Relaxed crystal structures

LiAlSe2 (Pna21), relaxed in HSE06:
{"group": "Pna2_1", "cell": {"a": 6.888, "b": 8.288, "c": 6.547}, "sites": [["Li", "4a", 0.0862, 0.1215, 0], ["Al", "4a", 0.0717, 0.6261, 0.0047], ["Se", "4a", 0.0653, 0.6161, 0.371], ["Se", "4a", 0.0971, 0.1375, 0.3913]]}

SrAlSiN3 (P21), relaxed in HSE06:
{"group": "P2_1", "cell": {"a": 5.689, "b": 5.151, "c": 5.724, "beta": 119.44}, "sites": [["Sr", "2a", 0.1849, 0, 0.1906], ["Al", "2a", 0.4745, 0.9811, 0.8271], ["Si", "2a", 0.1702, 0.4865, 0.5268], ["N", "2a", 0.1391, 0.1559, 0.6021], ["N", "2a", 0.2809, 0.5005, 0.2976], ["N", "2a", 0.3837, 0.6314, 0.8345]]}

LiAlTe2 (Pna21), relaxed in HSE06:
{"group": "Pna2_1", "cell": {"a": 7.454, "b": 9.023, "c": 7.166}, "sites": [["Li", "4a", 0.0882, 0.1218, 0], ["Al", "4a", 0.0737, 0.6262, 0.0026], ["Te", "4a", 0.0647, 0.618, 0.3695], ["Te", "4a", 0.0922, 0.1347, 0.3865]]}

LiAlS2 (Pna21), relaxed in HSE06:
{"group": "Pna2_1", "cell": {"a": 6.517, "b": 7.871, "c": 6.201}, "sites": [["Li", "4a", 0.0854, 0.1224, 0], ["Al", "4a", 0.0733, 0.6259, 0.0044], ["S", "4a", 0.0637, 0.6135, 0.3689], ["S", "4a", 0.0964, 0.1394, 0.3941]]}

SrCaAl2Si2N6 (P1), relaxed in HSE06:
{"group": "P1", "cell": {"a": 5.1, "b": 5.68, "c": 5.714, "alpha": 119.93, "beta": 90.1, "gamma": 90.14}, "sites": [["Sr", "1a", 0, 0, 0], ["Ca", "1a", 0.4978, 0.624, 0.6124], ["Al", "1a", 0.0235, 0.3037, 0.6464], ["Al", "1a", 0.5256, 0.3453, 0.9874], ["Si", "1a", 0.0186, 0.6553, 0.2969], ["Si", "1a", 0.5213, 0.9919, 0.3408], ["N", "1a", 0.3571, 0.6812, 0.2361], ["N", "1a", 0.3819, 0.229, 0.6469], ["N", "1a", 0.4995, 0.0807, 0.0921], ["N", "1a", 0.8545, 0.9665, 0.4167], ["N", "1a", 0.8793, 0.4354, 0.9865], ["N", "1a", 0.991, 0.5532, 0.5313]]}
